Relaxed surfaces of CdAu2O4 (I41/a)

Miller indices refer to the conventional cell with roughly a = 5.9 Å, c = 10.0 Å. A slab's termination, or an adsorbate's site, needn't be the most stable one. Unless it was free, the lattice is the bulk crystal's, which may come from another functional.

A (110) slab (24 Au, 12 Cd and 48 O atoms), relaxed in r2SCAN+rVV10:
84
Lattice="8.3567 0 0 0 10.0338 0 0 0 26.915" pbc="T T F"
O 3.426 6.703 7.198
O 7.855 1.813 7.405
Cd 0.564 3.818 7.626
O 2.284 9.477 7.716
O 6.889 4.459 7.787
Au 1.892 7.569 8.11
Au 8.325 0.06 8.23
Au 6.167 2.626 8.217
Au 4.136 5.211 8.188
O 5.345 0.84 8.7
O 1.159 5.757 8.669
O 4.518 3.384 8.979
O 0.295 8.297 9.037
Cd 3.119 0.941 9.264
Cd 7.247 6.235 9.32
O 1.65 3.204 9.497
O 5.811 8.239 9.489
O 5.037 5.751 9.91
O 0.888 0.74 10.046
Au 2.081 4.995 10.311
Au 4.16 7.504 10.316
Au 6.251 10.023 10.281
Au 8.347 2.471 10.399
O 7.45 4.217 10.811
O 3.281 9.214 10.819
O 6.693 1.722 11.21
O 2.507 6.743 11.172
Cd 5.189 3.669 11.311
Cd 1.002 8.73 11.352
O 3.705 1.706 11.515
O 7.881 6.733 11.527
O 2.978 4.239 11.933
O 7.135 9.244 11.92
Au 2.097 2.497 12.419
Au 8.351 5 12.418
Au 6.259 7.512 12.414
Au 4.186 10.014 12.424
O 1.201 0.77 12.897
O 5.372 5.776 12.881
O 0.475 3.27 13.312
O 4.648 8.282 13.315
Cd 3.133 6.251 13.447
Cd 7.313 1.234 13.468
O 5.798 3.265 13.6
O 1.614 8.287 13.603
O 5.074 0.759 14.034
O 0.888 5.787 14.018
Au 4.187 2.495 14.501
Au 6.26 4.997 14.491
Au 8.349 7.514 14.496
Au 2.095 10.017 14.497
O 3.31 4.227 14.995
O 7.468 9.256 14.982
O 2.565 1.716 15.388
O 6.741 6.723 15.4
Cd 1.087 3.713 15.564
Cd 5.257 8.686 15.604
O 7.939 1.726 15.743
O 3.753 6.738 15.705
O 7.165 4.197 16.096
O 2.996 9.234 16.104
Au 2.099 7.488 16.516
Au 6.286 2.487 16.599
Au 4.195 5.006 16.634
Au 0.008 10.012 16.605
O 1.201 5.757 16.869
O 5.409 0.735 17.005
O 4.635 3.222 17.426
O 0.439 8.221 17.418
Cd 3.199 1.218 17.595
Cd 7.327 5.958 17.651
O 1.794 3.28 17.878
O 5.928 8.401 17.936
O 0.93 0.74 18.246
O 5.101 5.857 18.215
Au 6.31 0.194 18.727
Au 2.12 5.077 18.685
Au 4.279 7.643 18.698
Au 0.198 2.553 18.805
O 3.557 9.476 19.128
O 8.162 4.46 19.199
Cd 1.525 8.835 19.289
O 2.591 6.83 19.51
O 7.02 1.686 19.717

A (101) slab (24 Au, 12 Cd and 48 O atoms), relaxed in r2SCAN+rVV10:
84
Lattice="5.9091 0 0 0 11.6445 0 0 0 29.6552" pbc="T T F"
Au 4.326 5 7.377
O 0.221 5.637 7.543
O 2.326 0.439 7.981
O 2.543 4.538 8.007
Cd 1.515 2.503 8.145
O 5.62 10.462 8.055
Cd 4.35 8.778 8.174
O 2.586 7.447 8.54
O 5.37 1.563 8.646
Au 0.184 5.71 9.557
O 5.689 7.647 9.56
Au 1.445 8.71 9.614
O 0.396 3.742 9.716
Au 2.989 5.817 9.69
O 3.109 9.76 9.745
Au 5.82 11.546 9.67
Au 2.876 0.093 9.802
Au 4.489 2.919 9.805
O 2.714 2.046 10.039
O 0.381 9.95 10.771
O 3.522 4.313 10.904
O 0.267 0.929 11.402
O 3.243 6.896 11.362
O 0.468 5.62 11.563
Cd 1.512 3.27 11.724
Cd 4.368 9.113 11.701
O 3.464 11.389 11.71
Au 1.448 7.241 12.217
Au 4.449 1.376 12.309
O 5.417 3.033 12.911
Cd 4.439 5.423 12.884
O 2.391 8.874 12.903
Cd 1.456 11.237 12.911
O 5.595 7.613 13.096
O 2.682 1.817 13.162
O 2.453 4.4 13.699
O 5.38 10.205 13.685
O 0.304 0.835 14.783
Au 0.021 2.82 14.833
Au 2.973 2.841 14.849
Au 1.477 5.735 14.828
O 3.244 6.671 14.775
Au 2.933 8.649 14.823
Au 5.891 8.629 14.806
Au 4.432 11.557 14.828
O 5.619 4.798 14.88
O 2.651 10.635 14.872
O 3.483 1.265 15.97
O 0.502 7.069 15.956
O 0.273 9.653 16.493
O 3.269 3.857 16.559
Cd 1.499 0.233 16.744
O 3.447 8.436 16.744
O 0.563 2.595 16.753
Cd 4.425 6.047 16.771
Au 4.414 10.094 17.346
Au 1.506 4.229 17.438
O 5.4 0.081 17.946
Cd 1.442 8.2 17.931
Cd 4.496 2.357 17.954
O 2.486 5.849 18.092
O 5.62 4.573 18.293
O 2.688 10.541 18.253
O 5.341 7.157 18.751
O 2.573 1.52 18.884
O 0.24 9.424 19.616
O 5.754 1.709 19.91
O 2.559 7.728 19.939
Au 4.375 8.55 19.85
Au 0.078 11.376 19.854
Au 1.509 2.76 20.041
Au 5.874 5.653 19.965
Au 3.043 11.568 19.985
O 3.175 3.822 20.095
Au 2.771 5.76 20.098
O 3.493 9.906 21.009
O 0.368 4.023 21.115
Cd 4.514 2.692 21.481
Cd 1.439 8.967 21.51
O 3.244 1.008 21.6
O 0.412 6.931 21.648
O 0.629 11.031 21.674
O 2.734 5.833 22.112
Au 4.538 6.47 22.278

A (110) slab (40 Au, 20 Cd and 80 O atoms), relaxed in r2SCAN+rVV10 with the first 54 atoms held:
140
Lattice="8.3567 0 0 0 10.0338 0 0 0 35.2717" pbc="T T F"
O 5.802 3.279 13.618
O 1.624 8.296 13.618
O 5.062 0.77 14.037
O 0.884 5.787 14.037
Au 2.089 0 14.502
Au 4.178 2.508 14.502
Au 6.268 5.017 14.502
Au 0 7.525 14.502
O 3.294 4.247 14.967
O 7.473 9.263 14.967
O 2.554 1.738 15.386
O 6.733 6.755 15.386
Cd 1.045 3.763 15.547
Cd 5.223 8.78 15.547
O 7.892 1.738 15.707
O 3.713 6.755 15.707
O 7.152 4.247 16.126
O 2.973 9.263 16.126
Au 0 0 16.591
Au 6.268 2.508 16.591
Au 4.178 5.017 16.591
Au 2.089 7.525 16.591
O 5.384 0.77 17.056
O 1.205 5.787 17.056
O 4.643 3.279 17.475
O 0.465 8.296 17.475
Cd 3.134 1.254 17.636
Cd 7.312 6.271 17.636
O 1.624 3.279 17.796
O 5.802 8.296 17.796
O 0.884 0.77 18.215
O 5.062 5.787 18.215
Au 6.268 0 18.68
Au 0 2.508 18.68
Au 2.089 5.017 18.68
Au 4.178 7.525 18.68
O 7.473 4.247 19.146
O 3.294 9.263 19.146
O 6.733 1.738 19.564
O 2.554 6.755 19.564
Cd 5.223 3.763 19.725
Cd 1.045 8.78 19.725
O 3.713 1.738 19.886
O 7.892 6.755 19.886
O 2.973 4.247 20.304
O 7.152 9.263 20.304
Au 4.178 0 20.77
Au 2.089 2.508 20.77
Au 0 5.017 20.77
Au 6.268 7.525 20.77
O 1.205 0.77 21.235
O 5.384 5.787 21.235
O 0.465 3.279 21.654
O 4.643 8.296 21.654
O 3.427 6.721 7.202
O 7.853 1.834 7.406
Cd 0.557 3.842 7.627
O 2.282 9.498 7.714
O 6.882 4.482 7.792
Au 1.891 7.59 8.112
Au 8.324 0.08 8.231
Au 6.164 2.646 8.22
Au 4.136 5.229 8.192
O 5.343 0.859 8.698
O 1.157 5.778 8.67
O 4.517 3.403 8.986
O 0.294 8.318 9.039
Cd 3.117 0.966 9.26
Cd 7.246 6.259 9.325
O 1.647 3.225 9.496
O 5.809 8.257 9.487
O 5.036 5.771 9.916
O 0.886 0.761 10.046
Au 6.248 0.008 10.279
Au 2.079 5.015 10.311
Au 4.158 7.523 10.314
Au 8.345 2.491 10.398
O 7.451 4.24 10.811
O 3.278 9.236 10.811
O 6.69 1.741 11.209
O 2.505 6.763 11.174
Cd 5.19 3.696 11.324
Cd 1.002 8.751 11.358
O 3.706 1.728 11.514
O 7.886 6.752 11.536
O 2.973 4.257 11.934
O 7.133 9.262 11.918
Au 2.096 2.513 12.416
Au 8.35 5.015 12.422
Au 6.259 7.528 12.413
Au 4.18 10.033 12.416
O 1.207 0.78 12.891
O 5.376 5.79 12.883
O 0.47 3.28 13.306
O 4.639 8.297 13.301
Cd 3.13 6.277 13.448
Cd 7.309 1.244 13.457
Cd 7.315 1.26 21.824
Cd 3.136 6.261 21.815
O 5.807 3.28 21.971
O 1.619 8.297 21.966
O 5.07 0.773 22.388
O 0.882 5.797 22.381
Au 2.096 10.031 22.849
Au 4.187 2.511 22.859
Au 6.266 5.016 22.855
Au 8.35 7.53 22.856
O 7.473 9.274 23.338
O 3.313 4.245 23.354
O 2.56 1.735 23.736
O 6.74 6.745 23.758
Cd 1.087 3.734 23.914
Cd 5.256 8.713 23.948
O 7.94 1.746 24.098
O 3.756 6.758 24.063
O 7.168 4.219 24.461
O 2.995 9.256 24.46
Au 2.101 7.508 24.873
Au 6.288 2.506 24.957
Au 4.197 5.025 24.992
Au 0.01 10.032 24.961
O 1.203 5.778 25.225
O 5.41 0.754 25.356
O 4.636 3.241 25.785
O 0.442 8.242 25.776
Cd 3.2 1.242 25.947
Cd 7.329 5.983 26.012
O 1.795 3.301 26.233
O 5.928 8.42 26.286
O 0.932 0.761 26.601
O 5.103 5.876 26.574
Au 2.122 5.097 27.041
Au 6.309 0.212 27.08
Au 4.282 7.663 27.052
Au 0.198 2.573 27.16
O 3.564 9.499 27.48
O 8.163 4.481 27.557
Cd 1.532 8.859 27.645
O 2.593 6.851 27.865
O 7.019 1.705 28.07
